Relaxed surfaces of Au4P5Ge3 (Pc)

Miller indices refer to the conventional cell with roughly a = 14.6 Å, b = 6.1 Å, c = 6.1 Å, beta = 121.1°. A slab's termination, or an adsorbate's site, needn't be the most stable one. Unless it was free, the lattice is the bulk crystal's, which may come from another functional.

A (100) slab (8 Au, 6 Ge and 10 P atoms), relaxed in RPBE with the first 12 atoms held:
24
Lattice="6.2002 0 0 0 6.2364 0 0 0 24.8158" pbc="T T F"
Ge 3.829 0.252 5.847
Ge 2.371 3.371 5.847
Au 1.457 1.032 6.292
Au 4.743 4.15 6.292
P 5.357 1.838 6.793
P 0.843 4.956 6.793
Ge 5.443 1.559 9.183
Ge 0.757 4.678 9.183
Au 1.613 2.336 9.676
Au 4.587 5.454 9.676
P 2.306 0.032 10.099
P 3.894 3.15 10.099
Ge 3.855 2.795 12.479
Ge 2.345 5.913 12.479
Au 4.709 0.457 12.992
Au 1.491 3.575 12.992
P 0.785 1.266 13.427
P 5.415 4.385 13.427
P 0.861 1.063 15.664
P 5.339 4.181 15.664
Au 4.605 1.767 16.024
Au 1.595 4.885 16.024
P 2.291 2.518 16.581
P 3.909 5.637 16.581

A (100) slab with H added as an adsorbate (8 Au, 6 Ge, 1 H and 10 P atoms), relaxed in RPBE with the first 12 atoms held:
25
Lattice="6.2002 0 0 0 6.2364 0 0 0 24.8158" pbc="T T F"
P 2.293 2.498 5.721
P 3.907 5.616 5.721
Au 4.605 1.747 6.279
Au 1.595 4.865 6.279
P 0.864 1.044 6.637
P 5.336 4.162 6.637
P 0.802 1.248 8.871
P 5.398 4.366 8.871
Au 4.715 0.443 9.325
Au 1.485 3.561 9.325
Ge 3.848 2.78 9.836
Ge 2.352 5.898 9.836
P 2.304 0.023 12.214
P 3.894 3.144 12.219
Au 1.615 2.332 12.633
Au 4.586 5.448 12.649
Ge 5.446 1.553 13.137
Ge 0.756 4.669 13.143
P 5.378 1.804 15.545
P 0.801 4.944 15.524
Au 1.474 1.011 15.983
Au 4.71 4.112 15.983
Ge 3.831 0.215 16.417
Ge 2.326 3.351 16.468
H 2.096 3.597 18.004

A (100) slab with H added as an adsorbate (8 Au, 6 Ge, 1 H and 10 P atoms), relaxed in RPBE with the first 12 atoms held:
25
Lattice="6.2002 0 0 0 6.2364 0 0 0 24.8158" pbc="T T F"
Ge 3.829 0.252 5.847
Ge 2.371 3.371 5.847
Au 1.457 1.032 6.292
Au 4.743 4.15 6.292
P 5.357 1.838 6.793
P 0.843 4.956 6.793
Ge 5.443 1.559 9.183
Ge 0.757 4.678 9.183
Au 1.613 2.336 9.676
Au 4.587 5.454 9.676
P 2.306 0.032 10.099
P 3.894 3.15 10.099
Ge 3.851 2.794 12.473
Ge 2.349 5.903 12.471
Au 4.703 0.453 12.995
Au 1.48 3.573 12.984
P 0.787 1.261 13.416
P 5.402 4.377 13.454
P 0.795 0.957 15.628
P 5.33 4.151 15.692
Au 4.637 1.683 16.047
Au 1.583 4.868 16.041
P 2.313 2.493 16.301
P 3.921 5.57 16.633
H 2.095 2.273 17.699

A (100) slab (8 Au, 6 Ge and 10 P atoms), relaxed in RPBE with the first 12 atoms held:
24
Lattice="6.2002 0 0 0 6.2364 0 0 0 24.8158" pbc="T T F"
P 2.293 2.498 5.721
P 3.907 5.616 5.721
Au 4.605 1.747 6.279
Au 1.595 4.865 6.279
P 0.864 1.044 6.637
P 5.336 4.162 6.637
P 0.802 1.248 8.871
P 5.398 4.366 8.871
Au 4.715 0.443 9.325
Au 1.485 3.561 9.325
Ge 3.848 2.78 9.836
Ge 2.352 5.898 9.836
P 2.287 0.02 12.212
P 3.886 3.152 12.216
Au 1.616 2.329 12.638
Au 4.564 5.452 12.693
Ge 5.445 1.561 13.13
Ge 0.753 4.669 13.146
P 5.434 1.882 15.536
P 0.884 4.914 15.52
Ge 3.82 0.2 15.863
Au 1.491 1.058 15.931
Au 4.739 4.137 15.918
Ge 2.391 3.384 16.601

A (100) slab with Cl added as an adsorbate (8 Au, 1 Cl, 6 Ge and 10 P atoms), relaxed in RPBE with the first 12 atoms held:
25
Lattice="6.2002 0 0 0 6.2364 0 0 0 24.8158" pbc="T T F"
P 2.293 2.498 5.721
P 3.907 5.616 5.721
Au 4.605 1.747 6.279
Au 1.595 4.865 6.279
P 0.864 1.044 6.637
P 5.336 4.162 6.637
P 0.802 1.248 8.871
P 5.398 4.366 8.871
Au 4.715 0.443 9.325
Au 1.485 3.561 9.325
Ge 3.848 2.78 9.836
Ge 2.352 5.898 9.836
P 2.307 0.02 12.214
P 3.899 3.139 12.221
Au 1.619 2.327 12.641
Au 4.587 5.443 12.651
Ge 5.446 1.548 13.143
Ge 0.761 4.665 13.136
P 5.377 1.81 15.545
P 0.798 4.958 15.519
Au 1.47 1.01 15.989
Au 4.722 4.124 15.989
Ge 3.832 0.219 16.439
Ge 2.341 3.351 16.441
Cl 2.034 3.673 18.634

A (100) slab (8 Au, 6 Ge and 10 P atoms), relaxed in RPBE with the first 12 atoms held:
24
Lattice="6.2002 0 0 0 6.2364 0 0 0 24.8158" pbc="T T F"
P 2.293 2.498 5.721
P 3.907 5.616 5.721
Au 4.605 1.747 6.279
Au 1.595 4.865 6.279
P 0.864 1.044 6.637
P 5.336 4.162 6.637
P 0.802 1.248 8.871
P 5.398 4.366 8.871
Au 4.715 0.443 9.325
Au 1.485 3.561 9.325
Ge 3.848 2.78 9.836
Ge 2.352 5.898 9.836
P 2.301 0.018 12.215
P 3.898 3.136 12.216
Au 1.62 2.323 12.647
Au 4.578 5.441 12.648
Ge 5.447 1.543 13.129
Ge 0.751 4.662 13.127
P 5.37 1.814 15.524
P 0.836 4.933 15.521
Au 1.462 1.003 16.005
Au 4.745 4.123 16.008
Ge 3.828 0.22 16.423
Ge 2.379 3.339 16.419
